Relaxed surfaces of RbGaSe2 (C2/c)

Miller indices refer to the conventional cell with roughly a = 8.0 Å, b = 11.8 Å, c = 6.3 Å, beta = 115.0°. A slab's termination, or an adsorbate's site, needn't be the most stable one. Unless it was free, the lattice is the bulk crystal's, which may come from another functional.

A (110) slab (6 Ga, 6 Rb and 12 Se atoms), relaxed in r2SCAN+rVV10:
24
Lattice="6.1353 0 0 1.6899 6.7891 0 0 0 32.0766" pbc="T T F"
Se 4.664 1.032 8.286
Rb 4.68 4.63 8.253
Se 1.605 3.421 9.499
Ga 6.257 1.579 10.002
Ga 3.171 1.671 10.076
Se 3.378 6.661 10.707
Se 4.773 2.236 11.8
Rb 6.364 5.399 12.211
Rb 1.449 1.342 13.924
Se 3.013 4.506 14.257
Se 4.4 0.045 15.485
Ga 4.603 4.999 16.004
Ga 1.532 5.099 16.072
Se 6.181 3.264 16.591
Se 3.123 5.592 17.82
Rb 2.996 1.967 18.153
Rb 5.906 4.699 19.866
Se 5.808 1.073 20.277
Se 2.758 3.437 21.37
Ga 1.275 1.638 22
Ga 4.324 1.73 22.074
Se 4.53 6.677 22.578
Se 5.917 2.277 23.791
Rb 1.455 5.468 23.823

A (130) slab (8 Ga, 8 Rb and 16 Se atoms), relaxed in r2SCAN+rVV10 with the first 14 atoms held:
32
Lattice="6.1353 0 0 -1.0657 11.8575 0 0 0 29.6775" pbc="T T F"
Se 1.742 1.189 12.649
Rb 4.914 6.762 12.825
Ga 0.156 2.958 13.087
Ga 3.224 3.02 13.196
Rb 3.536 11.073 13.458
Se 1.637 4.788 13.634
Se 0.26 9.368 14.738
Se 4.81 2.489 14.939
Se 3.432 7.069 16.044
Rb 1.534 0.784 16.22
Ga 1.846 8.838 16.481
Ga 4.914 8.9 16.591
Rb 0.156 5.096 16.852
Se 3.327 10.668 17.028
Se 1.945 9.295 7.942
Se 5.056 7.084 9.369
Rb 3.094 0.49 9.557
Ga 0.429 8.938 9.749
Ga 3.515 8.919 9.694
Rb 1.915 5.448 10.1
Se 5.02 10.739 10.247
Se 4.71 3.43 11.312
Se 2.008 8.549 11.576
Se 3.062 3.308 18.101
Se 0.36 8.428 18.365
Se 0.05 1.119 19.431
Rb 3.155 6.41 19.578
Ga 4.64 2.92 19.929
Ga 1.555 2.938 19.984
Rb 1.976 11.368 20.12
Se 0.014 4.773 20.308
Se 3.124 2.563 21.736

A (100) slab (6 Ga, 6 Rb and 12 Se atoms), relaxed in r2SCAN+rVV10:
24
Lattice="6.1353 0 0 0 11.7095 0 0 0 25.4178" pbc="T T F"
Se 3.063 4.488 8.066
Se 6.13 7.222 8.066
Ga 4.617 5.819 9.293
Ga 1.549 5.89 9.293
Rb 1.366 1.877 9.442
Rb 4.434 9.832 9.442
Se 0.04 4.595 10.707
Se 3.107 7.114 10.707
Se 4.377 1.276 11.344
Se 1.31 10.434 11.344
Ga 5.979 0.081 12.709
Rb 2.912 4.309 12.709
Rb 5.979 7.401 12.709
Ga 2.912 11.628 12.709
Se 1.446 1.276 14.074
Se 4.514 10.434 14.074
Se 5.783 4.595 14.711
Se 2.716 7.114 14.711
Rb 4.457 1.877 15.976
Rb 1.389 9.832 15.976
Ga 1.206 5.819 16.124
Ga 4.274 5.89 16.124
Se 2.761 4.488 17.352
Se 5.828 7.222 17.352

A (110) slab (8 Ga, 8 Rb and 16 Se atoms), relaxed in r2SCAN+rVV10 with the first 12 atoms held:
32
Lattice="6.1353 0 0 1.6899 6.7891 0 0 0 38.0047" pbc="T T F"
Se 4.393 0.064 15.565
Ga 4.601 4.995 16.006
Ga 1.534 5.103 16.07
Se 6.188 3.244 16.512
Se 3.12 5.515 17.845
Rb 2.912 1.94 18.198
Rb 5.979 4.678 19.806
Se 5.771 1.103 20.16
Se 2.703 3.373 21.493
Ga 1.222 1.515 21.935
Ga 4.289 1.623 21.998
Se 4.498 6.553 22.44
Rb 4.674 4.64 8.24
Se 4.643 1.062 8.276
Se 1.582 3.433 9.536
Ga 6.234 1.581 10.003
Ga 3.15 1.674 10.076
Se 3.357 6.655 10.678
Se 4.75 2.213 11.811
Rb 6.322 5.399 12.254
Rb 1.503 1.374 13.873
Se 3.017 4.575 14.236
Se 5.874 2.043 23.768
Rb 7.388 5.244 24.132
Rb 2.569 1.219 25.75
Se 4.141 4.405 26.194
Se 7.223 6.752 27.327
Ga 5.74 4.944 27.929
Ga 2.657 5.036 28.002
Se 1.173 3.185 28.469
Se 4.248 5.556 29.729
Rb 4.217 1.978 29.765

A (22-1) slab (8 Ga, 8 Rb and 16 Se atoms), relaxed in r2SCAN+rVV10 with the first 16 atoms held:
32
Lattice="6.9962 0 0 1.2296 11.1709 0 0 0 26.8902" pbc="T T F"
Ga 1.779 1.795 11.109
Se 3.094 3.726 11.722
Rb 7.268 10.056 11.798
Se 3.791 10.804 11.849
Se 7.146 6.492 11.881
Rb 3.67 7.24 11.932
Se 6.614 2.399 12.008
Ga 0.933 4.33 12.621
Ga 7.293 6.841 14.269
Se 1.612 8.772 14.882
Se 4.434 0.367 15.041
Rb 4.556 3.931 14.958
Se 1.08 4.679 15.009
Rb 0.958 1.115 15.092
Se 5.132 7.445 15.168
Ga 6.447 9.376 15.781
Se 5.174 5.595 8.101
Ga 4.659 7.763 8.352
Se 5.889 9.763 8.601
Se 1.672 1.452 8.719
Rb 1.611 5.207 8.706
Se 2.45 8.506 8.806
Rb 5.111 2.252 8.864
Ga 3.718 10.458 9.433
Ga 4.507 0.713 17.457
Rb 3.115 8.919 18.026
Se 5.776 2.665 18.084
Rb 6.615 5.964 18.184
Se 6.553 9.718 18.171
Se 2.337 1.408 18.289
Ga 3.567 3.408 18.538
Se 3.052 5.576 18.789

A (001) slab (6 Ga, 6 Rb and 12 Se atoms), relaxed in r2SCAN+rVV10 with the first 8 atoms held:
24
Lattice="6.9962 0 0 -2.8027 6.4103 0 0 0 31.1569" pbc="T T F"
Se 1.632 4.899 13.456
Ga 1.779 2.604 14.202
Rb -1.844 4.975 14.202
Se -0.383 1.82 14.948
Se 3.094 2.325 16.209
Ga 0.933 1.541 16.955
Rb 1.753 5.581 16.955
Se -1.723 5.656 17.701
Se 5.818 1.013 7.957
Rb 2.301 0.762 8.587
Ga 2.95 5.479 9.033
Se 1.129 4.049 9.415
Se 4.519 4.838 10.711
Rb 6.107 1.784 11.451
Ga 2.44 3.819 11.45
Se 2.656 1.549 12.202
Se 0.055 2.596 18.955
Ga 0.272 0.326 19.707
Rb 3.601 2.361 19.706
Se 2.386 5.717 20.446
Se 1.583 0.096 21.742
Ga 3.955 5.076 22.124
Rb 0.411 3.383 22.57
Se 3.89 3.132 23.2

A (021) slab (6 Ga, 6 Rb and 12 Se atoms), relaxed in r2SCAN+rVV10:
24
Lattice="8.115 0 0 -1.0601 7.5864 0 0 0 27.0471" pbc="T T F"
Se 3.304 0.106 7.664
Se 6.049 3.233 8.163
Ga 4.739 1.371 8.786
Rb -0.614 7.324 9.409
Rb 3.387 5.153 9.59
Ga 6.741 3.023 10.449
Se 5.591 0.949 10.993
Se 1 2.896 10.971
Se 6.065 4.834 11.891
Se 1.538 6.66 12.222
Ga 0.269 4.627 12.512
Rb 3.644 2.58 13.404
Rb 7.832 0.623 13.644
Ga 2.032 6.163 14.535
Se 0.763 4.129 14.825
Se 4.351 5.956 15.156
Se 2.361 0.307 16.076
Se 5.885 2.254 16.054
Ga 4.735 0.18 16.598
Rb 7.029 5.637 17.458
Rb 2.915 3.465 17.638
Ga 6.737 1.832 18.261
Se 4.367 7.556 18.884
Se 0.057 3.097 19.383

A (132) slab (12 Ga, 12 Rb and 24 Se atoms), relaxed in r2SCAN+rVV10:
48
Lattice="10.3598 0 0 3.9416 12.2787 0 0 0 27.2211" pbc="T T F"
Se 2.488 1.101 7.795
Se 6.638 1.592 8.236
Rb 6.52 5.137 8.54
Ga 4.386 1.348 8.923
Rb 10.623 3.334 9.027
Ga 11.793 7.077 9.109
Se 9.599 6.638 9.173
Se 12.762 9.183 9.372
Se 3.148 5.543 9.735
Se 6.258 8.118 10.156
Rb 5.308 11.517 10.438
Ga 6.956 1.545 10.622
Ga 3.929 7.734 10.551
Rb 9.564 9.874 10.814
Se 4.666 1.084 11.289
Se 7.798 3.633 11.492
Se 12.435 12.272 11.684
Se 1.27 2.408 12.186
Ga 9.269 2.087 12.62
Rb 10.776 5.882 12.576
Ga 6.184 8.137 12.566
Rb 4.531 4.305 12.817
Se 3.816 7.804 12.971
Se 6.95 10.263 13.416
Se 7.551 6.587 13.805
Se 10.684 9.046 14.25
Rb 6.028 0.266 14.404
Ga 1.29 2.484 14.601
Rb 3.725 10.968 14.645
Ga 8.317 8.713 14.655
Se 9.289 2.163 15.035
Se 2.065 4.578 15.537
Se 2.761 0.938 15.729
Se 5.893 3.487 15.933
Rb 4.937 6.976 16.407
Ga 3.603 3.026 16.599
Ga 10.572 9.115 16.67
Rb 9.192 5.333 16.783
Se 8.242 8.732 17.065
Se 11.352 11.307 17.486
Se 12.098 7.667 17.85
Se 4.902 10.211 18.048
Ga 13.068 9.773 18.113
Rb 10.296 1.237 18.194
Ga 6.173 3.223 18.298
Rb 7.981 11.712 18.681
Se 3.921 2.979 18.985
Se 8.071 3.47 19.426

A (111) slab (8 Ga, 8 Rb and 16 Se atoms), relaxed in r2SCAN+rVV10 with the first 16 atoms held:
32
Lattice="6.9962 0 0 1.3208 10.2752 0 0 0 27.9589" pbc="T T F"
Ga 3.841 6.382 11.385
Se 1.679 7.445 11.595
Rb 5.297 0.482 11.869
Se 3.694 4.045 11.984
Se 1.821 0.818 12.54
Rb 7.214 4.381 12.655
Se 5.156 7.694 12.929
Ga 2.994 8.756 13.139
Ga 1.038 0.97 14.82
Se 5.873 2.032 15.029
Rb 3.815 5.345 15.304
Se 2.212 8.908 15.419
Se 7.335 5.681 15.974
Rb 5.732 9.244 16.09
Se 2.353 2.281 16.364
Ga 7.188 3.343 16.574
Se 3.197 2.534 8.132
Ga 5.228 1.376 8.336
Rb 0.911 6.062 8.449
Se 6.798 9.43 8.36
Se 4.479 6.279 9.062
Rb 3.214 9.744 9.22
Se 6.628 2.92 9.483
Ga 4.415 3.949 9.659
Ga 6.614 5.777 18.3
Se 4.401 6.805 18.476
Rb 2.139 10.257 18.739
Se 6.549 3.447 18.897
Rb 3.121 3.664 19.51
Se 4.23 0.296 19.599
Ga 5.801 8.349 19.622
Se 7.832 7.192 19.827

A (011) slab (10 Ga, 10 Rb and 20 Se atoms), relaxed in r2SCAN+rVV10 with the first 12 atoms held:
40
Lattice="7.6601 0 0 -2.707 12.9393 0 0 0 28.3359" pbc="T T F"
Rb -0.677 9.745 12.352
Se 6.497 3.839 12.912
Se 1.163 6.758 12.933
Rb 0.677 0.851 13.492
Se 3.64 10.845 14.053
Ga 1.8 12.41 14.141
Ga -0.677 5.827 14.195
Se 5.144 7.393 14.283
Rb 3.153 4.447 14.844
Se 4.993 1.46 15.424
Se -0.04 11.48 15.403
Rb 1.8 8.492 15.984
Se 2.975 1.847 7.83
Rb 0.333 11.464 8.594
Se -1.313 8.46 9.051
Se 0.351 4.808 9.276
Ga 1.979 3.102 9.37
Ga 4.66 9.805 9.589
Rb 5.705 2.122 9.868
Se 2.529 9.203 10.368
Se 4.923 12.055 10.385
Rb 4.383 6.22 10.942
Se 2.595 3.205 11.688
Ga 0.7 4.743 11.655
Ga 3.067 11.153 11.707
Se 1.261 12.723 11.814
Se -0.138 5.515 16.522
Se 1.235 2.094 16.648
Ga 5.716 7.084 16.629
Ga 3.13 0.556 16.681
Rb 4.4 12.018 17.394
Se 3.86 6.183 17.951
Se -1.406 9.034 17.968
Rb 5.785 3.176 18.468
Ga 4.123 8.433 18.747
Ga 1.851 2.197 18.966
Se 3.479 0.49 19.06
Se 2.436 9.778 19.285
Rb 0.79 6.774 19.742
Se 0.855 3.451 20.506

A (112) slab (10 Ga, 10 Rb and 20 Se atoms), relaxed in r2SCAN+rVV10 with the first 16 atoms held:
40
Lattice="6.9962 0 0 4.1236 16.0592 0 0 0 26.9123" pbc="T T F"
Rb 5.297 0.187 11.556
Se 7.959 13.027 11.937
Se 1.821 0.372 12.283
Ga 3.841 6.055 12.345
Se 3.694 3.643 12.431
Ga 5.797 14.02 12.369
Se 8.675 7.048 12.777
Rb 7.214 3.828 13.158
Rb 6.618 10.225 13.754
Se 5.156 7.005 14.135
Ga 1.038 0.033 14.543
Se 3.142 10.41 14.481
Ga 2.994 7.998 14.567
Se 5.014 13.681 14.629
Se 5.873 1.026 14.975
Rb 8.534 13.866 15.356
Se 9.166 15.619 8.037
Ga 4.903 1.764 8.345
Se 2.988 3.117 8.349
Rb 5.622 15.96 8.63
Rb 7.91 6.271 9.384
Se 6.471 3.007 9.66
Se 6.737 9.628 10.012
Ga 4.328 4.069 10.116
Se 4.482 6.466 10.059
Ga 6.549 11.803 10.472
Se 4.551 13.052 10.52
Rb 3.167 9.802 10.924
Rb 3.668 4.251 15.988
Se 2.284 1.002 16.392
Ga 7.283 2.251 16.44
Ga 9.504 9.984 16.797
Se 7.095 4.426 16.9
Se 2.353 7.588 16.853
Se 7.361 11.046 17.252
Rb 5.921 7.782 17.529
Rb 5.336 14.152 18.283
Se 3.848 10.936 18.563
Ga 8.928 12.289 18.568
Se 8.789 14.494 18.875

A (023) slab (14 Ga, 14 Rb and 28 Se atoms), relaxed in r2SCAN+rVV10 with the first 22 atoms held:
56
Lattice="7.6601 0 0 1.1231 18.4069 0 0 0 28.233" pbc="T T F"
Se 7.47 5.342 11.609
Se 2.286 14.265 11.697
Ga 5.63 6.882 11.909
Ga 8.106 13.172 12.822
Se 3.79 5.789 13.033
Se 6.267 14.711 13.121
Rb 5.63 2.75 13.204
Rb 4.276 11.717 13.278
Se 6.116 8.678 13.449
Se 4.763 18.163 13.36
Ga 1.8 1.295 13.66
Ga 4.276 7.585 14.573
Se 7.62 0.202 14.785
Se 2.437 9.125 14.873
Rb 0.446 6.13 15.029
Rb 2.923 15.571 14.955
Se 0.933 12.576 15.112
Se 2.286 3.092 15.2
Ga 6.753 14.115 15.411
Ga 0.446 1.999 16.324
Se 4.913 13.022 16.536
Se 6.267 3.538 16.624
Se 7.819 4.55 7.646
Rb 0.319 1.145 8.069
Se 7.532 16.468 8.153
Ga 5.824 17.708 8.851
Ga 6.813 5.608 9.323
Se 3.675 17.027 9.489
Se 5.186 7.299 9.563
Rb 5.501 13.897 9.616
Rb 2.907 4.518 9.75
Se 3.717 10.929 9.798
Se 4.935 1.445 9.904
Ga 2.033 12.185 10.529
Ga 3.073 0.379 11.079
Se 7.573 11.434 11.222
Rb 1.75 8.417 11.336
Se 1.258 1.913 11.395
Rb 8.165 17.257 11.626
Rb 6.694 10.03 16.607
Se 4.818 6.968 16.838
Rb 4.326 0.464 16.897
Se 7.286 15.853 17.011
Ga 3.003 8.502 17.154
Ga 5.166 15.102 17.704
Se 1.141 7.435 18.329
Se 3.482 16.358 18.435
Rb 3.169 4.362 18.483
Rb 1.698 13.39 18.617
Se 0.89 1.581 18.67
Se 3.524 10.26 18.744
Ga 6.923 3.272 18.91
Ga 1.375 9.579 19.382
Se 7.328 10.819 20.08
Rb 5.758 7.735 20.164
Se 5.917 4.33 20.587

A (112) slab (10 Ga, 10 Rb and 20 Se atoms), relaxed in r2SCAN+rVV10 with the first 12 atoms held:
40
Lattice="6.9962 0 0 4.1236 16.0592 0 0 0 26.2926" pbc="T T F"
Se 3.161 3.032 11.369
Rb 5.823 15.872 11.749
Rb 8.1 6.209 12.345
Se 6.638 2.99 12.726
Se 4.624 6.394 13.072
Ga 6.643 12.077 13.135
Ga 4.476 3.982 13.158
Se 6.496 9.665 13.22
Se 4.482 13.07 13.567
Rb 3.02 9.85 13.947
Rb 5.297 0.187 14.543
Se 7.959 13.027 14.924
Rb 2.37 2.403 8.001
Se 5.319 15.124 8.206
Se 5.925 2.469 8.586
Se 8.2 5.667 8.634
Ga 6.409 0.182 8.931
Ga 8.016 7.851 9.089
Se 6.025 9.083 9.14
Rb 4.616 5.909 9.559
Rb 3.951 12.343 9.924
Se 2.47 9.061 10.531
Ga 5.301 2.093 10.92
Ga 7.284 10.087 10.945
Se 7.419 12.475 10.901
Se 9.36 15.717 10.931
Ga 3.836 5.972 15.348
Se 1.76 0.342 15.361
Se 3.701 3.584 15.392
Ga 5.819 13.967 15.373
Se 8.649 6.998 15.762
Rb 7.169 3.716 16.369
Rb 6.504 10.15 16.733
Se 5.095 6.976 17.153
Ga 3.103 8.208 17.204
Ga 4.711 15.877 17.362
Se 2.919 10.392 17.659
Se 5.194 13.59 17.707
Se 5.801 0.935 18.086
Rb 8.75 13.657 18.291
